Relaxed structures from a DFT study of an adlayer of atomic C on Si-terminated tetragonal MoSi2(112)

They can include metastable forms and reference structures, such as a clean host or a free molecule. Learned potentials proposed many of the starting structures, and made any amorphous part.

A slab (C12Mo24Si60), relaxed in rev-vdW-DF2 with the first 48 atoms held:
96
Lattice="12.8556 0 0 -3.222 9.6417 0 0 0 22.5" pbc="T T F"
Si 3.178 3.18 6
Si 9.606 3.18 6
Si -0.039 6.394 6
Si 6.389 6.394 6
Si 3.172 9.608 6
Si 9.6 9.608 6
Si 5.609 2.397 6.673
Si 12.036 2.397 6.673
Si 2.392 5.611 6.673
Si 8.82 5.611 6.673
Si -0.825 8.825 6.673
Si 5.603 8.825 6.673
Mo 1.581 1.583 7.321
Mo 8.009 1.583 7.321
Mo 4.793 4.797 7.321
Mo 11.22 4.797 7.321
Mo 1.576 8.011 7.321
Mo 8.004 8.011 7.321
Si 3.982 0.769 7.968
Si 10.41 0.769 7.968
Si 0.765 3.983 7.968
Si 7.193 3.983 7.968
Si 3.977 7.197 7.968
Si 10.404 7.197 7.968
Si 3.196 3.199 8.641
Si 9.624 3.199 8.641
Si -0.02 6.413 8.641
Si 6.407 6.413 8.641
Si 3.191 9.627 8.641
Si 9.619 9.627 8.641
Mo 5.597 2.385 9.289
Mo 12.024 2.385 9.289
Mo 2.38 5.599 9.289
Mo 8.808 5.599 9.289
Mo -0.836 8.813 9.289
Mo 5.591 8.813 9.289
Si 1.57 1.571 9.937
Si 7.997 1.571 9.937
Si 4.781 4.785 9.937
Si 11.209 4.785 9.937
Si 1.564 7.999 9.937
Si 7.992 7.999 9.937
Si 4 0.787 10.609
Si 10.428 0.787 10.609
Si 0.784 4.001 10.609
Si 7.212 4.001 10.609
Si 3.995 7.215 10.609
Si 10.423 7.215 10.609
Mo 3.218 3.191 11.234
Mo 9.596 3.202 11.242
Mo -0.048 6.395 11.207
Mo 9.626 9.631 11.241
Mo 6.372 6.369 11.341
Mo 3.185 9.619 11.254
Si 5.66 8.85 11.831
Si 5.591 2.354 11.914
Si 2.292 5.569 11.876
Si 8.781 5.584 11.949
Si -0.811 8.821 11.938
Si 11.981 2.385 12.005
Si 1.647 1.607 12.473
Si 8.078 1.555 12.531
Si 8.102 8.014 12.535
Si 1.628 7.979 12.571
Si 4.721 4.692 12.661
Si 11.238 4.822 12.666
Mo 10.363 0.678 13.156
Mo 0.839 3.962 13.184
Mo 4.175 7.476 13.221
Mo 4.081 0.772 13.279
Mo 7.323 3.897 13.314
Mo -2.405 7.496 13.3
Si 6.432 0.045 13.852
C 5.621 8.872 13.928
Si 6.207 6.087 14.057
C 10.689 5.637 14.308
C 4.203 5.689 14.259
Si 2.25 5.854 14.389
C 7.343 1.62 14.451
Si 2.48 2.695 14.538
Si 5.71 2.576 14.579
Si -0.012 8.447 14.73
Si 0.231 0.328 14.754
Si 8.897 5.661 14.821
Si -0.429 5.383 14.901
C -1.851 8.574 14.907
C 0.804 2.089 14.968
C 4.072 2.067 14.98
Si 8.97 2.314 15.024
C 8.384 4.003 15.097
C 0.762 6.798 15.106
C 7.539 6.866 15.081
Si 7.026 8.564 15.112
C 11.269 0.434 15.232
C 10.727 1.792 15.209
Si -0.675 3.072 15.346

A slab (C12Mo24Si60), relaxed in rev-vdW-DF2 with the first 48 atoms held:
96
Lattice="12.8556 0 0 -3.222 9.6417 0 0 0 22.5" pbc="T T F"
Si 3.178 3.18 6
Si 9.606 3.18 6
Si -0.039 6.394 6
Si 6.389 6.394 6
Si 3.172 9.608 6
Si 9.6 9.608 6
Si 5.609 2.397 6.673
Si 12.036 2.397 6.673
Si 2.392 5.611 6.673
Si 8.82 5.611 6.673
Si -0.825 8.825 6.673
Si 5.603 8.825 6.673
Mo 1.581 1.583 7.321
Mo 8.009 1.583 7.321
Mo 4.793 4.797 7.321
Mo 11.22 4.797 7.321
Mo 1.576 8.011 7.321
Mo 8.004 8.011 7.321
Si 3.982 0.769 7.968
Si 10.41 0.769 7.968
Si 0.765 3.983 7.968
Si 7.193 3.983 7.968
Si 3.977 7.197 7.968
Si 10.404 7.197 7.968
Si 3.196 3.199 8.641
Si 9.624 3.199 8.641
Si -0.02 6.413 8.641
Si 6.407 6.413 8.641
Si 3.191 9.627 8.641
Si 9.619 9.627 8.641
Mo 5.597 2.385 9.289
Mo 12.024 2.385 9.289
Mo 2.38 5.599 9.289
Mo 8.808 5.599 9.289
Mo -0.836 8.813 9.289
Mo 5.591 8.813 9.289
Si 1.57 1.571 9.937
Si 7.997 1.571 9.937
Si 4.781 4.785 9.937
Si 11.209 4.785 9.937
Si 1.564 7.999 9.937
Si 7.992 7.999 9.937
Si 4 0.787 10.609
Si 10.428 0.787 10.609
Si 0.784 4.001 10.609
Si 7.212 4.001 10.609
Si 3.995 7.215 10.609
Si 10.423 7.215 10.609
Mo 3.197 3.218 11.324
Mo 9.624 3.218 11.325
Mo -0.014 6.422 11.329
Mo 6.414 6.422 11.329
Mo 3.202 9.624 11.29
Mo 9.63 9.624 11.289
Si 5.576 2.428 11.871
Si 12.004 2.428 11.871
Si 2.371 5.564 11.907
Si 8.799 5.564 11.907
Si -0.825 8.813 11.885
Si 5.603 8.813 11.885
Si 1.767 7.925 12.471
Si 8.195 7.925 12.472
Si 1.65 1.573 12.562
Si 8.078 1.573 12.562
Si -1.577 4.837 12.709
Si 4.851 4.837 12.709
Mo 4.081 0.759 13.158
Mo 10.509 0.758 13.157
Mo 0.765 3.89 13.277
Mo 7.192 3.89 13.277
Mo -2.323 7.236 13.354
Mo 4.104 7.236 13.353
Si -0.019 0.128 13.843
Si 6.409 0.128 13.843
C 0.94 8.596 14.041
C 7.368 8.595 14.041
Si 3.075 3.621 14.057
Si 9.503 3.62 14.058
Si 0.05 6.957 14.068
Si 6.477 6.957 14.067
C 3.883 5.339 14.306
C 10.311 5.339 14.306
C 0.906 1.87 14.441
C 7.334 1.871 14.441
Si 11.991 2.45 14.52
Si 5.562 2.45 14.52
C 1.09 5.498 14.526
C 7.517 5.498 14.526
C -1.957 8.771 14.692
C 4.47 8.77 14.691
Si 2.333 0.783 14.988
Si 8.76 0.782 14.986
C 3.803 2.14 14.975
C 10.231 2.14 14.975
Si 2.614 6.173 15.423
Si 9.041 6.174 15.421

A slab (Mo24Si60), relaxed in rev-vdW-DF2 with the first 48 atoms held:
84
Lattice="12.8556 0 0 -3.222 9.6417 0 0 0 22.5" pbc="T T F"
Si 3.178 3.18 6
Si 9.606 3.18 6
Si -0.039 6.394 6
Si 6.389 6.394 6
Si 3.172 9.608 6
Si 9.6 9.608 6
Si 5.609 2.397 6.673
Si 12.036 2.397 6.673
Si 2.392 5.611 6.673
Si 8.82 5.611 6.673
Si -0.825 8.825 6.673
Si 5.603 8.825 6.673
Mo 1.581 1.583 7.321
Mo 8.009 1.583 7.321
Mo 4.793 4.797 7.321
Mo 11.22 4.797 7.321
Mo 1.576 8.011 7.321
Mo 8.004 8.011 7.321
Si 3.982 0.769 7.968
Si 10.41 0.769 7.968
Si 0.765 3.983 7.968
Si 7.193 3.983 7.968
Si 3.977 7.197 7.968
Si 10.404 7.197 7.968
Si 3.196 3.199 8.641
Si 9.624 3.199 8.641
Si -0.02 6.413 8.641
Si 6.407 6.413 8.641
Si 3.191 9.627 8.641
Si 9.619 9.627 8.641
Mo 5.597 2.385 9.289
Mo 12.024 2.385 9.289
Mo 2.38 5.599 9.289
Mo 8.808 5.599 9.289
Mo -0.836 8.813 9.289
Mo 5.591 8.813 9.289
Si 1.57 1.571 9.937
Si 7.997 1.571 9.937
Si 4.781 4.785 9.937
Si 11.209 4.785 9.937
Si 1.564 7.999 9.937
Si 7.992 7.999 9.937
Si 4 0.787 10.609
Si 10.428 0.787 10.609
Si 0.784 4.001 10.609
Si 7.212 4.001 10.609
Si 3.995 7.215 10.609
Si 10.423 7.215 10.609
Mo 3.189 3.19 11.262
Mo 9.616 3.189 11.261
Mo -0.028 6.404 11.261
Mo 6.4 6.404 11.262
Mo 3.183 9.617 11.262
Mo 9.611 9.617 11.261
Si 5.609 2.404 11.85
Si 12.037 2.403 11.85
Si 2.392 5.617 11.85
Si 8.82 5.617 11.85
Si -0.824 8.831 11.85
Si 5.603 8.831 11.85
Si 1.591 1.571 12.731
Si 8.019 1.571 12.731
Si 4.802 4.785 12.731
Si 11.23 4.785 12.731
Si 1.586 7.999 12.731
Si 8.014 7.999 12.731
Mo 4.024 0.808 13.166
Mo 10.452 0.808 13.166
Mo 0.808 4.022 13.166
Mo 7.236 4.022 13.166
Mo -2.409 7.236 13.166
Mo 4.019 7.236 13.166
Si 3.221 3.153 13.859
Si 9.649 3.153 13.859
Si 0.005 6.367 13.859
Si 6.432 6.367 13.859
Si 3.215 9.581 13.859
Si 9.644 9.581 13.859
Si -0.612 2.308 14.327
Si 5.816 2.307 14.327
Si 2.599 5.521 14.327
Si 9.027 5.521 14.327
Si -0.617 8.735 14.327
Si 5.81 8.735 14.327
